Relaxed crystal structures

Fe2NiPt2 (C2/m), relaxed in r2SCAN:
{"group": "I2/m", "cell": {"a": 5.873, "b": 3.762, "c": 6.04, "beta": 89.92}, "sites": [["Ni", "2a", 0, 0, 0], ["Fe", "4i", 0.205, 0, 0.4095], ["Pt", "4i", 0.4141, 0, 0.7927]]}

MnFeNiPt2 (Cm), relaxed in r2SCAN:
{"group": "Im", "cell": {"a": 5.935, "b": 3.741, "c": 6.198, "beta": 90.61}, "sites": [["Ni", "2a", 0, 0, 0], ["Fe", "2a", 0.219, 0, 0.4186], ["Mn", "2a", 0.8, 0, 0.591], ["Pt", "2a", 0.4238, 0, 0.7948], ["Pt", "2a", 0.5953, 0, 0.2066]]}

MnFeNiPt2 (Cm), relaxed in r2SCAN:
{"group": "Im", "cell": {"a": 6.088, "b": 3.804, "c": 5.914, "beta": 87.54}, "sites": [["Mn", "2a", 0, 0, 0], ["Fe", "2a", 0.1785, 0, 0.4049], ["Ni", "2a", 0.7984, 0, 0.6097], ["Pt", "2a", 0.4004, 0, 0.7968], ["Pt", "2a", 0.5824, 0, 0.2064]]}

Fe2NiIrPt (Cm), relaxed in r2SCAN:
{"group": "Im", "cell": {"a": 5.792, "b": 3.763, "c": 6.029, "beta": 89.73}, "sites": [["Ni", "2a", 0, 0, 0], ["Fe", "2a", 0.2003, 0, 0.4088], ["Fe", "2a", 0.7926, 0, 0.5898], ["Ir", "2a", 0.4118, 0, 0.7932], ["Pt", "2a", 0.5863, 0, 0.2052]]}

Fe2NiIrPt (Imm2), relaxed in r2SCAN:
{"group": "Imm2", "cell": {"a": 2.93, "b": 3.078, "c": 14.532}, "sites": [["Fe", "2a", 0, 0, 0], ["Fe", "2a", 0, 0, 0.211], ["Ni", "2a", 0, 0, 0.4233], ["Ir", "2a", 0, 0, 0.6071], ["Pt", "2a", 0, 0, 0.8139]]}

Fe2NiPt2 (Imm2), relaxed in r2SCAN:
{"group": "Imm2", "cell": {"a": 2.716, "b": 3.572, "c": 13.701}, "sites": [["Fe", "2a", 0, 0, 0], ["Fe", "2a", 0, 0, 0.2122], ["Ni", "2a", 0, 0, 0.415], ["Pt", "2a", 0, 0, 0.6048], ["Pt", "2a", 0, 0, 0.8122]]}

Fe2NiIrPt (R3m), relaxed in r2SCAN:
{"group": "R3m", "cell": {"a": 4.188, "c": 12.953}, "sites": [["Fe", "3a", 0, 0, 0], ["Pt", "3a", 0, 0, 0.2044], ["Ir", "3a", 0, 0, 0.4123], ["Ni", "3a", 0, 0, 0.6248], ["Fe", "3a", 0, 0, 0.8113]]}

Fe2NiIrPt (Cm), relaxed in r2SCAN:
{"group": "Cm", "cell": {"a": 8.289, "b": 3.752, "c": 5.815, "beta": 133.69}, "sites": [["Fe", "2a", 0, 0, 0], ["Fe", "2a", 0.1834, 0, 0.5767], ["Ni", "2a", 0.3902, 0, 0.1784], ["Ir", "2a", 0.7857, 0, 0.3875], ["Pt", "2a", 0.5994, 0, 0.7895]]}

Fe2NiIrPt (Cm), relaxed in r2SCAN:
{"group": "Cm", "cell": {"a": 7.449, "b": 4.092, "c": 5.132, "beta": 123.01}, "sites": [["Fe", "2a", 0, 0, 0], ["Pt", "2a", 0.2085, 0, 0.6132], ["Ir", "2a", 0.4119, 0, 0.2355], ["Ni", "2a", 0.629, 0, 0.8695], ["Fe", "2a", 0.8139, 0, 0.4308]]}

Fe2NiIrPt (Cm), relaxed in r2SCAN:
{"group": "Cm", "cell": {"a": 8.544, "b": 2.695, "c": 6.57, "beta": 119.44}, "sites": [["Fe", "2a", 0, 0, 0], ["Ir", "2a", 0.8031, 0, 0.201], ["Fe", "2a", 0.6088, 0, 0.4224], ["Pt", "2a", 0.4077, 0, 0.6154], ["Ni", "2a", 0.2153, 0, 0.8268]]}

Fe2NiIrPt (P2/m), relaxed in r2SCAN:
{"group": "P2/m", "cell": {"a": 6.119, "b": 3.518, "c": 6.076, "beta": 89.57}, "sites": [["Ni", "1a", 0, 0, 0], ["Fe", "2m", 0.2041, 0, 0.3912], ["Fe", "2m", 0.3982, 0, 0.8041], ["Ni", "1h", 0.5, 0.5, 0.5], ["Ir", "2n", 0.699, 0.5, 0.8955], ["Pt", "2n", 0.8926, 0.5, 0.3004]]}

Fe2NiIrPt (P4mm), relaxed in r2SCAN:
{"group": "P4mm", "cell": {"a": 3.056, "c": 14.052}, "sites": [["Fe", "1a", 0, 0, 0], ["Ir", "1b", 0.5, 0.5, 0.1036], ["Fe", "1a", 0, 0, 0.2064], ["Ir", "1b", 0.5, 0.5, 0.3098], ["Fe", "1a", 0, 0, 0.4117], ["Pt", "1b", 0.5, 0.5, 0.518], ["Fe", "1a", 0, 0, 0.625], ["Pt", "1b", 0.5, 0.5, 0.7267], ["Ni", "1a", 0, 0, 0.831], ["Ni", "1b", 0.5, 0.5, 0.9104]]}
